Relaxed structures from a DFT study of hexafluoroacetylacetone (enol) adsorbed on fluorinated wurtzite ZnO(10-10), with 11.9 F per nm²

They can include metastable forms and reference structures, such as a clean host or a free molecule. Learned potentials proposed many of the starting structures, and made any amorphous part.

A slab (C5F38H2O50Zn64), relaxed in r2SCAN+rVV10 with the first 72 atoms held:
159
Lattice="12.9027 0 0 0 10.3924 0 0 0 34" pbc="T T F"
F 0.228 5.084 5
F 6.679 5.086 5.002
F 0.231 10.291 5
F 6.679 10.28 5.001
F 3.348 4.795 5.56
F 9.8 4.792 5.567
F 3.35 9.99 5.565
F 9.803 9.985 5.575
Zn 5.143 0.086 6.165
Zn 11.598 0.092 6.163
Zn 5.142 5.278 6.165
Zn 11.596 5.282 6.166
Zn 1.609 5.006 6.352
Zn 8.059 5.004 6.354
Zn 1.609 10.204 6.354
Zn 8.057 10.197 6.355
O 4.894 1.881 6.752
O 11.345 1.885 6.753
O 4.891 7.072 6.755
O 11.343 7.074 6.755
F 1.657 1.815 6.924
F 8.106 1.809 6.923
F 1.655 7.01 6.924
F 8.105 7.008 6.924
Zn 6.365 2.623 7.646
Zn 12.816 2.628 7.646
O 0.067 4.546 7.565
O 6.515 4.541 7.564
Zn 6.362 7.818 7.645
Zn 12.815 7.821 7.645
O 0.065 9.74 7.562
O 6.511 9.736 7.564
Zn 3.394 2.386 7.68
Zn 9.843 2.387 7.68
Zn 3.392 7.582 7.68
Zn 9.842 7.583 7.68
F 2.96 4.326 7.984
F 9.396 4.321 7.989
F 2.952 9.521 7.987
F 9.393 9.515 7.994
Zn 0.012 5.168 9.414
Zn 6.463 5.165 9.413
Zn 0.011 10.362 9.412
Zn 6.462 10.361 9.413
O 0.015 1.943 9.505
O 6.466 1.941 9.506
O 0.015 7.141 9.506
O 6.466 7.138 9.506
O 3.229 1.921 9.574
O 9.68 1.92 9.573
O 3.228 7.118 9.574
O 9.68 7.115 9.574
Zn 3.212 5.186 9.766
Zn 9.664 5.185 9.766
Zn 3.213 10.382 9.767
Zn 9.664 10.382 9.767
Zn 1.595 2.583 10.441
Zn 4.875 2.57 10.447
Zn 8.046 2.583 10.441
Zn 11.327 2.569 10.447
Zn 1.595 7.781 10.441
Zn 4.876 7.765 10.447
Zn 8.047 7.78 10.441
Zn 11.326 7.766 10.447
O 1.552 4.545 10.519
O 4.884 4.542 10.481
O 8.002 4.544 10.52
O 11.336 4.541 10.481
O 1.551 9.742 10.519
O 4.884 9.737 10.481
O 8.002 9.741 10.52
O 11.336 9.738 10.481
O 4.898 1.95 12.336
O 1.549 1.962 12.313
O 8 1.968 12.311
O 11.342 1.965 12.344
Zn 4.921 5.19 12.336
Zn 11.374 5.189 12.339
O 7.988 7.137 12.312
O 1.568 7.174 12.332
O 4.88 7.155 12.343
O 11.347 7.161 12.344
Zn 4.896 10.365 12.348
Zn 11.336 10.38 12.338
Zn 8.018 0 12.374
Zn 1.577 5.212 12.364
Zn 8.006 5.172 12.39
Zn 1.566 10.387 12.374
Zn 3.22 2.582 13.033
Zn 9.664 2.626 13.054
Zn 3.227 7.796 13.109
Zn 9.652 7.761 13.069
O 3.248 4.528 13.192
O 9.71 4.56 13.176
O 3.227 9.743 13.234
O 9.68 9.705 13.178
O 0.031 4.584 13.344
O 6.455 9.712 13.297
O 12.897 9.762 13.315
Zn 0.01 2.615 13.407
Zn 6.469 2.587 13.422
O 6.428 4.567 13.383
Zn 0.007 7.798 13.42
Zn 6.461 7.742 13.451
F 9.41 1.698 14.792
F 3.054 1.823 14.869
F 3.09 6.941 14.926
F 9.428 6.929 14.869
Zn 3.379 5.002 15.041
Zn 12.76 0.116 15.139
Zn 9.873 5.004 15.097
Zn 9.842 10.147 15.071
Zn 3.366 10.189 15.128
O 6.477 1.861 15.233
Zn 12.837 5.269 15.206
Zn 6.371 10.305 15.157
O 0.08 2.017 15.257
Zn 6.512 5.294 15.26
O 0.049 7.192 15.277
O 6.448 7.204 15.315
F 8.151 4.122 15.47
F 8.125 9.623 15.825
F 1.589 9.778 15.848
F 1.707 4.452 15.908
O 4.9 4.387 16.038
O 11.356 4.495 16.044
O 11.331 9.734 16.051
O 4.851 9.836 16.135
Zn 8.068 2.321 16.403
Zn 1.606 2.435 16.472
Zn 1.439 7.777 16.518
Zn 5.116 2.389 16.568
Zn 7.948 7.623 16.615
Zn 11.58 2.715 16.672
Zn 11.495 7.95 16.68
H 4.875 4.949 16.87
Zn 5.027 8.057 16.881
F 9.797 2.156 17.228
F 3.347 2.283 17.306
F 9.74 7.58 17.333
F 3.073 8.042 17.328
O 7.608 5.677 17.412
F 6.674 2.62 17.735
F 0.226 2.53 17.823
O 4.902 6.202 17.801
F 0.065 7.712 17.881
F 6.684 8.389 17.861
F 9.837 4.805 18.436
C 7.55 5.422 18.639
C 5.208 5.954 19.017
C 8.875 5.035 19.331
C 6.426 5.499 19.474
F 2.933 5.686 19.573
C 4.074 6.23 20.013
F 8.717 3.931 20.074
F 9.278 6.025 20.139
F 3.894 7.554 20.118
H 6.543 5.261 20.521
F 4.327 5.744 21.232

A slab (C5F38H2O50Zn64), relaxed in r2SCAN+rVV10 with the first 72 atoms held:
159
Lattice="12.9027 0 0 0 10.3924 0 0 0 34" pbc="T T F"
F 0.228 5.084 5
F 6.679 5.086 5.002
F 0.231 10.291 5
F 6.679 10.28 5.001
F 3.348 4.795 5.56
F 9.8 4.792 5.567
F 3.35 9.99 5.565
F 9.803 9.985 5.575
Zn 5.143 0.086 6.165
Zn 11.598 0.092 6.163
Zn 5.142 5.278 6.165
Zn 11.596 5.282 6.166
Zn 1.609 5.006 6.352
Zn 8.059 5.004 6.354
Zn 1.609 10.204 6.354
Zn 8.057 10.197 6.355
O 4.894 1.881 6.752
O 11.345 1.885 6.753
O 4.891 7.072 6.755
O 11.343 7.074 6.755
F 1.657 1.815 6.924
F 8.106 1.809 6.923
F 1.655 7.01 6.924
F 8.105 7.008 6.924
Zn 6.365 2.623 7.646
Zn 12.816 2.628 7.646
O 0.067 4.546 7.565
O 6.515 4.541 7.564
Zn 6.362 7.818 7.645
Zn 12.815 7.821 7.645
O 0.065 9.74 7.562
O 6.511 9.736 7.564
Zn 3.394 2.386 7.68
Zn 9.843 2.387 7.68
Zn 3.392 7.582 7.68
Zn 9.842 7.583 7.68
F 2.96 4.326 7.984
F 9.396 4.321 7.989
F 2.952 9.521 7.987
F 9.393 9.515 7.994
Zn 0.012 5.168 9.414
Zn 6.463 5.165 9.413
Zn 0.011 10.362 9.412
Zn 6.462 10.361 9.413
O 0.015 1.943 9.505
O 6.466 1.941 9.506
O 0.015 7.141 9.506
O 6.466 7.138 9.506
O 3.229 1.921 9.574
O 9.68 1.92 9.573
O 3.228 7.118 9.574
O 9.68 7.115 9.574
Zn 3.212 5.186 9.766
Zn 9.664 5.185 9.766
Zn 3.213 10.382 9.767
Zn 9.664 10.382 9.767
Zn 1.595 2.583 10.441
Zn 4.875 2.57 10.447
Zn 8.046 2.583 10.441
Zn 11.327 2.569 10.447
Zn 1.595 7.781 10.441
Zn 4.876 7.765 10.447
Zn 8.047 7.78 10.441
Zn 11.326 7.766 10.447
O 1.552 4.545 10.519
O 4.884 4.542 10.481
O 8.002 4.544 10.52
O 11.336 4.541 10.481
O 1.551 9.742 10.519
O 4.884 9.737 10.481
O 8.002 9.741 10.52
O 11.336 9.738 10.481
O 1.615 1.954 12.292
O 4.915 1.951 12.315
O 8.026 1.965 12.318
Zn 4.879 5.168 12.349
Zn 11.341 5.177 12.341
O 1.545 7.15 12.306
O 4.882 7.145 12.343
O 11.324 7.149 12.344
O 8.005 7.157 12.315
Zn 4.895 10.375 12.349
Zn 8.005 0.001 12.376
O 11.358 1.962 12.356
Zn 1.556 5.188 12.376
Zn 8.007 5.191 12.373
Zn 1.556 10.388 12.382
Zn 11.355 10.374 12.35
Zn 3.207 7.809 13.039
Zn 3.25 2.579 13.092
Zn 9.681 2.575 13.105
Zn 9.66 7.83 13.055
O 3.211 4.529 13.22
O 9.678 4.529 13.212
O 3.227 9.743 13.221
O 9.677 9.767 13.224
O 6.445 4.55 13.328
O 12.889 4.54 13.343
O 6.451 9.735 13.335
O 12.901 9.739 13.334
Zn 0.065 2.566 13.392
Zn 6.466 2.575 13.402
Zn 0.008 7.782 13.407
Zn 6.458 7.766 13.419
F 2.956 6.961 14.826
F 3.5 1.788 14.89
F 9.429 1.799 14.938
F 9.42 6.991 14.857
O 0.459 1.868 15.12
Zn 3.345 5.007 15.107
Zn 9.788 5.01 15.073
Zn 3.377 10.182 15.12
Zn 9.84 10.242 15.123
Zn 6.332 0.017 15.192
Zn 12.815 0.077 15.216
O 6.481 1.935 15.236
Zn 6.302 5.228 15.183
Zn 12.768 5.191 15.182
O 0.053 7.122 15.241
O 6.508 7.141 15.271
F 8.065 4.419 15.844
F 1.673 9.559 15.896
F 8.111 9.622 15.891
F 1.615 4.542 15.975
O 11.338 9.662 16.024
O 4.825 4.485 16.056
O 4.865 9.658 16.085
O 11.238 4.71 16.17
Zn 1.601 7.582 16.436
Zn 7.879 2.459 16.503
Zn 4.946 2.636 16.533
Zn 8.047 7.627 16.467
Zn 11.558 7.845 16.537
Zn 1.465 2.524 16.554
Zn 5.118 7.868 16.661
F 3.324 7.359 17.272
F 9.792 7.449 17.305
F 3.159 2.312 17.351
F 9.508 2.372 17.503
Zn 11.144 3.361 17.477
F 6.431 2.482 17.796
F 0.177 7.656 17.794
F 6.668 7.696 17.829
F 0.027 2.764 17.861
F 8.621 5.124 18.396
O 11.164 4.407 19.225
H 12.79 4.76 19.464
C 9.086 5.51 19.597
C 10.622 5.481 19.604
O 0.523 5.476 19.745
F 8.598 6.711 19.881
F 1.849 7.731 20.008
C 12.725 6.513 20.075
C 11.347 6.583 20.065
H 10.849 7.492 20.361
F 8.636 4.638 20.507
F 0.037 8.829 20.476
C 0.67 7.664 20.607
F 0.877 7.45 21.922

A slab (C5F38H2O50Zn64), relaxed in r2SCAN+rVV10 with the first 72 atoms held:
159
Lattice="12.9027 0 0 0 10.3924 0 0 0 34" pbc="T T F"
F 0.228 5.084 5
F 6.679 5.086 5.002
F 0.231 10.291 5
F 6.679 10.28 5.001
F 3.348 4.795 5.56
F 9.8 4.792 5.567
F 3.35 9.99 5.565
F 9.803 9.985 5.575
Zn 5.143 0.086 6.165
Zn 11.598 0.092 6.163
Zn 5.142 5.278 6.165
Zn 11.596 5.282 6.166
Zn 1.609 5.006 6.352
Zn 8.059 5.004 6.354
Zn 1.609 10.204 6.354
Zn 8.057 10.197 6.355
O 4.894 1.881 6.752
O 11.345 1.885 6.753
O 4.891 7.072 6.755
O 11.343 7.074 6.755
F 1.657 1.815 6.924
F 8.106 1.809 6.923
F 1.655 7.01 6.924
F 8.105 7.008 6.924
Zn 6.365 2.623 7.646
Zn 12.816 2.628 7.646
O 0.067 4.546 7.565
O 6.515 4.541 7.564
Zn 6.362 7.818 7.645
Zn 12.815 7.821 7.645
O 0.065 9.74 7.562
O 6.511 9.736 7.564
Zn 3.394 2.386 7.68
Zn 9.843 2.387 7.68
Zn 3.392 7.582 7.68
Zn 9.842 7.583 7.68
F 2.96 4.326 7.984
F 9.396 4.321 7.989
F 2.952 9.521 7.987
F 9.393 9.515 7.994
Zn 0.012 5.168 9.414
Zn 6.463 5.165 9.413
Zn 0.011 10.362 9.412
Zn 6.462 10.361 9.413
O 0.015 1.943 9.505
O 6.466 1.941 9.506
O 0.015 7.141 9.506
O 6.466 7.138 9.506
O 3.229 1.921 9.574
O 9.68 1.92 9.573
O 3.228 7.118 9.574
O 9.68 7.115 9.574
Zn 3.212 5.186 9.766
Zn 9.664 5.185 9.766
Zn 3.213 10.382 9.767
Zn 9.664 10.382 9.767
Zn 1.595 2.583 10.441
Zn 4.875 2.57 10.447
Zn 8.046 2.583 10.441
Zn 11.327 2.569 10.447
Zn 1.595 7.781 10.441
Zn 4.876 7.765 10.447
Zn 8.047 7.78 10.441
Zn 11.326 7.766 10.447
O 1.552 4.545 10.519
O 4.884 4.542 10.481
O 8.002 4.544 10.52
O 11.336 4.541 10.481
O 1.551 9.742 10.519
O 4.884 9.737 10.481
O 8.002 9.741 10.52
O 11.336 9.738 10.481
O 1.55 1.979 12.313
O 7.996 1.958 12.32
Zn 11.353 5.181 12.344
O 4.899 7.145 12.347
O 1.548 7.167 12.309
O 8.002 7.152 12.318
O 11.347 7.156 12.344
Zn 4.9 10.377 12.343
Zn 11.367 10.386 12.335
Zn 1.555 0.016 12.364
O 4.898 1.96 12.353
O 11.341 1.968 12.353
Zn 1.569 5.205 12.369
Zn 4.918 5.169 12.35
Zn 8.019 5.187 12.379
Zn 8.014 10.385 12.374
Zn 3.223 7.811 13.034
Zn 3.221 2.609 13.051
Zn 9.656 2.589 13.075
Zn 9.666 7.792 13.057
O 3.234 4.548 13.201
O 9.692 4.531 13.205
O 3.216 9.747 13.173
O 9.7 9.736 13.167
O 6.466 4.512 13.329
O 0.01 4.573 13.34
O 0.008 9.768 13.345
O 6.451 9.751 13.32
Zn 0.017 2.604 13.42
Zn 0.016 7.796 13.418
Zn 6.465 7.784 13.44
Zn 6.472 2.543 13.473
F 2.971 1.751 14.84
F 2.938 6.981 14.826
F 9.372 1.747 14.873
F 9.477 6.933 14.855
Zn 9.857 10.202 15.049
Zn 3.393 5.038 15.081
Zn 9.867 4.958 15.099
Zn 3.365 10.191 15.07
Zn 6.341 0.039 15.2
Zn 12.812 0.074 15.193
Zn 6.413 5.162 15.19
Zn 12.823 5.292 15.18
O 0.093 1.99 15.271
O 6.548 7.082 15.267
O 0.064 7.207 15.278
O 6.491 1.946 15.353
F 8.113 9.499 15.635
F 8.155 4.358 15.849
F 1.666 4.462 15.872
O 4.856 9.54 15.9
F 1.653 9.658 15.905
O 4.862 4.581 16.069
O 11.359 4.557 16.09
O 11.314 9.748 16.067
Zn 8.081 7.612 16.418
Zn 1.648 2.464 16.457
Zn 1.621 7.652 16.474
Zn 8.06 2.338 16.623
Zn 5.134 7.796 16.589
Zn 5.153 2.802 16.692
Zn 11.67 2.771 16.654
Zn 11.595 7.957 16.669
F 9.921 2.246 17.303
F 3.37 2.278 17.274
F 3.352 7.375 17.269
F 9.786 7.525 17.305
F 0.29 2.566 17.834
F 6.703 3.01 17.841
F 0.24 7.785 17.825
F 6.702 7.915 17.775
O 8.049 0.534 17.87
H 9.942 0.363 18.206
F 5.387 0.564 18.23
O 10.489 10.21 18.818
C 7.606 0.033 18.917
C 6.131 0.268 19.302
C 9.743 9.614 19.707
C 8.388 9.685 19.837
F 5.597 9.589 19.892
F 11.266 7.856 19.98
F 6.066 1.292 20.161
C 10.594 8.788 20.661
H 7.909 9.166 20.651
F 11.477 9.571 21.288
F 9.843 8.179 21.582

A slab (C5F38H2O50Zn64), relaxed in r2SCAN+rVV10 with the first 72 atoms held:
159
Lattice="12.9027 0 0 0 10.3924 0 0 0 34" pbc="T T F"
F 0.228 5.084 5
F 6.679 5.086 5.002
F 0.231 10.291 5
F 6.679 10.28 5.001
F 3.348 4.795 5.56
F 9.8 4.792 5.567
F 3.35 9.99 5.565
F 9.803 9.985 5.575
Zn 5.143 0.086 6.165
Zn 11.598 0.092 6.163
Zn 5.142 5.278 6.165
Zn 11.596 5.282 6.166
Zn 1.609 5.006 6.352
Zn 8.059 5.004 6.354
Zn 1.609 10.204 6.354
Zn 8.057 10.197 6.355
O 4.894 1.881 6.752
O 11.345 1.885 6.753
O 4.891 7.072 6.755
O 11.343 7.074 6.755
F 1.657 1.815 6.924
F 8.106 1.809 6.923
F 1.655 7.01 6.924
F 8.105 7.008 6.924
Zn 6.365 2.623 7.646
Zn 12.816 2.628 7.646
O 0.067 4.546 7.565
O 6.515 4.541 7.564
Zn 6.362 7.818 7.645
Zn 12.815 7.821 7.645
O 0.065 9.74 7.562
O 6.511 9.736 7.564
Zn 3.394 2.386 7.68
Zn 9.843 2.387 7.68
Zn 3.392 7.582 7.68
Zn 9.842 7.583 7.68
F 2.96 4.326 7.984
F 9.396 4.321 7.989
F 2.952 9.521 7.987
F 9.393 9.515 7.994
Zn 0.012 5.168 9.414
Zn 6.463 5.165 9.413
Zn 0.011 10.362 9.412
Zn 6.462 10.361 9.413
O 0.015 1.943 9.505
O 6.466 1.941 9.506
O 0.015 7.141 9.506
O 6.466 7.138 9.506
O 3.229 1.921 9.574
O 9.68 1.92 9.573
O 3.228 7.118 9.574
O 9.68 7.115 9.574
Zn 3.212 5.186 9.766
Zn 9.664 5.185 9.766
Zn 3.213 10.382 9.767
Zn 9.664 10.382 9.767
Zn 1.595 2.583 10.441
Zn 4.875 2.57 10.447
Zn 8.046 2.583 10.441
Zn 11.327 2.569 10.447
Zn 1.595 7.781 10.441
Zn 4.876 7.765 10.447
Zn 8.047 7.78 10.441
Zn 11.326 7.766 10.447
O 1.552 4.545 10.519
O 4.884 4.542 10.481
O 8.002 4.544 10.52
O 11.336 4.541 10.481
O 1.551 9.742 10.519
O 4.884 9.737 10.481
O 8.002 9.741 10.52
O 11.336 9.738 10.481
O 11.345 1.947 12.341
O 1.549 1.959 12.31
O 4.897 1.96 12.34
O 8.006 1.961 12.31
Zn 4.911 5.183 12.341
Zn 11.348 5.179 12.346
O 1.537 7.16 12.318
O 4.89 7.157 12.344
O 8.003 7.163 12.312
Zn 4.911 10.379 12.339
Zn 11.357 10.363 12.35
Zn 1.559 5.196 12.377
Zn 8.021 5.2 12.374
O 11.343 7.154 12.355
Zn 1.562 10.386 12.378
Zn 8.022 10.39 12.374
Zn 3.216 2.614 13.035
Zn 3.208 7.796 13.047
Zn 9.671 2.596 13.053
Zn 9.667 7.793 13.069
O 9.682 4.535 13.205
O 3.238 4.55 13.186
O 3.242 9.736 13.188
O 9.684 9.735 13.214
O 6.462 4.562 13.338
O 12.899 4.561 13.341
O 0.007 9.719 13.33
O 6.461 9.751 13.334
Zn 0.013 2.59 13.415
Zn 6.472 2.593 13.414
Zn 6.464 7.781 13.419
Zn 0.011 7.75 13.469
F 3.003 1.762 14.82
F 2.949 6.949 14.837
F 9.401 6.918 14.846
F 9.439 1.771 14.853
Zn 3.399 5.003 15.082
Zn 9.839 4.975 15.102
Zn 3.438 10.204 15.07
Zn 9.843 10.2 15.103
Zn 12.817 0.002 15.184
Zn 6.372 0.065 15.181
O 0.065 1.923 15.247
Zn 6.354 5.24 15.198
Zn 12.799 5.234 15.215
O 6.53 1.978 15.26
O 0.062 7.147 15.347
O 6.506 7.16 15.269
F 1.661 4.338 15.739
F 1.7 9.651 15.804
F 8.106 4.429 15.893
F 8.108 9.641 15.875
O 11.319 4.43 16.046
O 4.866 4.494 16.058
O 4.896 9.721 16.071
O 11.317 9.726 16.079
Zn 1.615 2.395 16.431
Zn 8.047 2.448 16.504
Zn 8.041 7.643 16.456
Zn 1.641 7.677 16.485
Zn 11.581 2.622 16.595
Zn 5.11 2.693 16.629
Zn 5.149 7.928 16.66
Zn 11.623 7.964 16.765
F 3.33 2.206 17.263
F 9.791 2.208 17.297
F 3.376 7.433 17.271
F 9.765 7.526 17.266
F 0.23 2.532 17.789
F 6.624 2.494 17.809
F 6.68 7.75 17.828
F 0.342 8.22 17.798
F 1.27 5.55 18.047
H 10.541 5.838 18.507
O 11.515 6.124 18.527
O 9.431 4.768 18.951
C 12.154 5.191 19.195
C 0.744 5.429 19.299
C 10.133 3.981 19.591
C 11.548 4.114 19.755
F 8.247 2.562 19.895
F 1.365 4.416 19.891
F 1.013 6.547 19.963
F 10.207 1.681 20.183
C 9.474 2.796 20.324
H 12.124 3.369 20.279
F 9.422 3.086 21.639

A slab (C5F38H2O50Zn64), relaxed in r2SCAN+rVV10 with the first 72 atoms held:
159
Lattice="12.9027 0 0 0 10.3924 0 0 0 34" pbc="T T F"
F 0.228 5.084 5
F 6.679 5.086 5.002
F 0.231 10.291 5
F 6.679 10.28 5.001
F 3.348 4.795 5.56
F 9.8 4.792 5.567
F 3.35 9.99 5.565
F 9.803 9.985 5.575
Zn 5.143 0.086 6.165
Zn 11.598 0.092 6.163
Zn 5.142 5.278 6.165
Zn 11.596 5.282 6.166
Zn 1.609 5.006 6.352
Zn 8.059 5.004 6.354
Zn 1.609 10.204 6.354
Zn 8.057 10.197 6.355
O 4.894 1.881 6.752
O 11.345 1.885 6.753
O 4.891 7.072 6.755
O 11.343 7.074 6.755
F 1.657 1.815 6.924
F 8.106 1.809 6.923
F 1.655 7.01 6.924
F 8.105 7.008 6.924
Zn 6.365 2.623 7.646
Zn 12.816 2.628 7.646
O 0.067 4.546 7.565
O 6.515 4.541 7.564
Zn 6.362 7.818 7.645
Zn 12.815 7.821 7.645
O 0.065 9.74 7.562
O 6.511 9.736 7.564
Zn 3.394 2.386 7.68
Zn 9.843 2.387 7.68
Zn 3.392 7.582 7.68
Zn 9.842 7.583 7.68
F 2.96 4.326 7.984
F 9.396 4.321 7.989
F 2.952 9.521 7.987
F 9.393 9.515 7.994
Zn 0.012 5.168 9.414
Zn 6.463 5.165 9.413
Zn 0.011 10.362 9.412
Zn 6.462 10.361 9.413
O 0.015 1.943 9.505
O 6.466 1.941 9.506
O 0.015 7.141 9.506
O 6.466 7.138 9.506
O 3.229 1.921 9.574
O 9.68 1.92 9.573
O 3.228 7.118 9.574
O 9.68 7.115 9.574
Zn 3.212 5.186 9.766
Zn 9.664 5.185 9.766
Zn 3.213 10.382 9.767
Zn 9.664 10.382 9.767
Zn 1.595 2.583 10.441
Zn 4.875 2.57 10.447
Zn 8.046 2.583 10.441
Zn 11.327 2.569 10.447
Zn 1.595 7.781 10.441
Zn 4.876 7.765 10.447
Zn 8.047 7.78 10.441
Zn 11.326 7.766 10.447
O 1.552 4.545 10.519
O 4.884 4.542 10.481
O 8.002 4.544 10.52
O 11.336 4.541 10.481
O 1.551 9.742 10.519
O 4.884 9.737 10.481
O 8.002 9.741 10.52
O 11.336 9.738 10.481
Zn 1.576 0.026 12.348
Zn 11.329 0.007 12.342
O 1.574 1.987 12.325
O 4.909 1.952 12.315
O 8.046 1.954 12.327
O 11.358 1.982 12.348
Zn 4.864 5.173 12.349
O 4.882 7.145 12.345
O 8.006 7.132 12.311
O 11.348 7.139 12.33
O 1.547 7.153 12.301
Zn 4.928 10.379 12.327
Zn 1.537 5.192 12.381
Zn 8.016 5.165 12.39
Zn 11.316 5.168 12.358
Zn 8.046 10.377 12.395
Zn 3.21 7.81 13.033
Zn 9.668 7.755 13.046
Zn 3.252 2.611 13.065
Zn 9.682 2.633 13.11
O 3.194 4.547 13.224
O 9.71 9.692 13.246
O 3.24 9.75 13.158
O 6.425 4.545 13.306
O 9.682 4.572 13.295
O 0.006 9.716 13.256
O 6.465 9.689 13.288
Zn 0.03 2.646 13.406
Zn 6.474 2.58 13.404
O 12.873 4.62 13.406
Zn 0.015 7.749 13.407
Zn 6.468 7.724 13.439
F 2.89 6.957 14.809
F 9.668 1.705 14.857
F 3.326 1.798 14.864
F 9.541 6.997 14.883
Zn 0.084 0.023 15.044
Zn 3.471 10.214 15.03
Zn 3.301 5.013 15.129
Zn 6.303 10.346 15.14
O 0.198 1.943 15.2
O 6.42 1.861 15.2
Zn 9.653 5.035 15.245
Zn 6.306 5.182 15.196
Zn 9.861 10.049 15.153
Zn 12.694 5.356 15.251
O 6.549 7.091 15.292
O 0.015 7.271 15.31
F 7.977 4.064 15.585
F 1.755 9.614 15.74
F 8.063 9.671 15.787
O 11.258 4.136 15.89
O 4.799 4.432 16.014
F 1.536 4.566 15.96
O 4.855 9.61 16.065
O 11.444 10.2 16.149
Zn 11.369 1.899 16.443
Zn 7.857 2.233 16.494
Zn 4.927 2.603 16.53
Zn 8.089 7.614 16.53
Zn 1.658 7.667 16.459
Zn 1.378 2.587 16.6
Zn 5.153 7.838 16.671
H 11.258 4.315 16.842
Zn 11.708 8.248 16.794
F 9.803 8.346 17.141
O 8.964 5.816 17.179
F 3.374 7.263 17.239
F 9.576 2.176 17.302
F 3.098 2.349 17.313
O 11.735 6.25 17.526
F 12.695 2.607 17.734
F 6.393 2.265 17.767
F 6.685 7.866 17.847
F 0.469 8.43 17.771
F 6.737 5.05 18.274
C 9.079 5.43 18.382
C 11.498 5.728 18.645
F 0.929 5.404 18.856
C 7.767 5.1 19.127
C 10.256 5.283 19.109
C 12.718 5.593 19.579
F 7.865 3.914 19.739
H 10.196 4.851 20.097
F 7.506 6.027 20.053
F 12.867 6.721 20.286
F 12.595 4.576 20.434

A slab (C5F38H2O50Zn64), relaxed in r2SCAN+rVV10 with the first 72 atoms held:
159
Lattice="12.9027 0 0 0 10.3924 0 0 0 34" pbc="T T F"
F 0.228 5.084 5
F 6.679 5.086 5.002
F 0.231 10.291 5
F 6.679 10.28 5.001
F 3.348 4.795 5.56
F 9.8 4.792 5.567
F 3.35 9.99 5.565
F 9.803 9.985 5.575
Zn 5.143 0.086 6.165
Zn 11.598 0.092 6.163
Zn 5.142 5.278 6.165
Zn 11.596 5.282 6.166
Zn 1.609 5.006 6.352
Zn 8.059 5.004 6.354
Zn 1.609 10.204 6.354
Zn 8.057 10.197 6.355
O 4.894 1.881 6.752
O 11.345 1.885 6.753
O 4.891 7.072 6.755
O 11.343 7.074 6.755
F 1.657 1.815 6.924
F 8.106 1.809 6.923
F 1.655 7.01 6.924
F 8.105 7.008 6.924
Zn 6.365 2.623 7.646
Zn 12.816 2.628 7.646
O 0.067 4.546 7.565
O 6.515 4.541 7.564
Zn 6.362 7.818 7.645
Zn 12.815 7.821 7.645
O 0.065 9.74 7.562
O 6.511 9.736 7.564
Zn 3.394 2.386 7.68
Zn 9.843 2.387 7.68
Zn 3.392 7.582 7.68
Zn 9.842 7.583 7.68
F 2.96 4.326 7.984
F 9.396 4.321 7.989
F 2.952 9.521 7.987
F 9.393 9.515 7.994
Zn 0.012 5.168 9.414
Zn 6.463 5.165 9.413
Zn 0.011 10.362 9.412
Zn 6.462 10.361 9.413
O 0.015 1.943 9.505
O 6.466 1.941 9.506
O 0.015 7.141 9.506
O 6.466 7.138 9.506
O 3.229 1.921 9.574
O 9.68 1.92 9.573
O 3.228 7.118 9.574
O 9.68 7.115 9.574
Zn 3.212 5.186 9.766
Zn 9.664 5.185 9.766
Zn 3.213 10.382 9.767
Zn 9.664 10.382 9.767
Zn 1.595 2.583 10.441
Zn 4.875 2.57 10.447
Zn 8.046 2.583 10.441
Zn 11.327 2.569 10.447
Zn 1.595 7.781 10.441
Zn 4.876 7.765 10.447
Zn 8.047 7.78 10.441
Zn 11.326 7.766 10.447
O 1.552 4.545 10.519
O 4.884 4.542 10.481
O 8.002 4.544 10.52
O 11.336 4.541 10.481
O 1.551 9.742 10.519
O 4.884 9.737 10.481
O 8.002 9.741 10.52
O 11.336 9.738 10.481
O 1.554 1.936 12.311
O 4.897 1.944 12.33
O 11.334 1.949 12.345
O 7.998 1.957 12.302
Zn 4.878 5.203 12.342
Zn 8.027 5.222 12.348
Zn 11.38 5.184 12.327
O 1.597 7.15 12.328
O 11.362 7.149 12.315
O 4.909 7.178 12.347
O 8.028 7.183 12.327
Zn 1.595 5.18 12.394
Zn 1.565 10.361 12.39
Zn 4.865 10.365 12.358
Zn 7.988 10.388 12.381
Zn 11.316 10.368 12.35
Zn 3.217 2.558 13.046
Zn 9.661 2.614 13.031
Zn 3.234 7.829 13.11
Zn 9.705 7.806 13.068
O 3.259 4.496 13.246
O 9.692 4.553 13.158
O 9.645 9.744 13.225
O 0.014 4.493 13.288
O 6.458 4.521 13.259
O 12.876 9.741 13.306
O 3.231 9.768 13.296
Zn 0.017 2.527 13.439
Zn 6.466 2.554 13.408
Zn 0.025 7.776 13.404
Zn 6.482 7.842 13.406
O 6.422 9.816 13.406
F 9.341 1.763 14.809
F 3.089 1.801 14.883
F 3.246 6.903 14.856
F 9.801 6.993 14.867
Zn 9.925 5.012 15.03
Zn 6.535 5.222 15.046
Zn 12.756 5.149 15.14
Zn 9.749 10.212 15.13
Zn 6.241 0.162 15.248
Zn 3.411 4.852 15.153
O 6.647 7.142 15.201
O 12.874 7.056 15.2
Zn 3.201 10.23 15.246
Zn 12.756 10.377 15.196
O 0.098 1.894 15.292
O 6.466 2.076 15.312
F 1.524 9.26 15.587
F 8.207 4.419 15.739
F 1.614 4.472 15.786
O 4.806 9.336 15.893
O 11.248 9.626 16.011
F 7.984 9.767 15.963
O 11.309 4.413 16.068
O 4.992 5.003 16.151
Zn 4.907 7.098 16.437
Zn 1.639 2.415 16.531
Zn 8.108 2.471 16.459
Zn 1.389 7.435 16.507
Zn 11.363 7.793 16.52
Zn 7.815 7.79 16.608
Zn 11.606 2.64 16.673
Zn 5.257 3.054 16.798
H 4.81 9.518 16.844
F 3.351 3.148 17.144
O 2.518 0.619 17.18
F 9.825 2.066 17.239
F 3.111 7.373 17.302
F 9.535 7.548 17.314
O 5.288 1.056 17.534
F 6.228 7.804 17.737
F 0.235 2.662 17.849
F 6.922 3.236 17.772
F 12.821 7.454 17.768
F 0.292 10.234 18.264
C 2.631 0.232 18.383
C 5.049 0.537 18.654
F 7.381 0.201 18.869
C 3.805 0.094 19.115
C 1.319 10.279 19.12
C 6.268 0.402 19.59
F 1.422 9.086 19.717
F 1.051 0.799 20.058
H 3.742 10.055 20.104
F 6.422 1.534 20.289
F 6.138 9.784 20.452
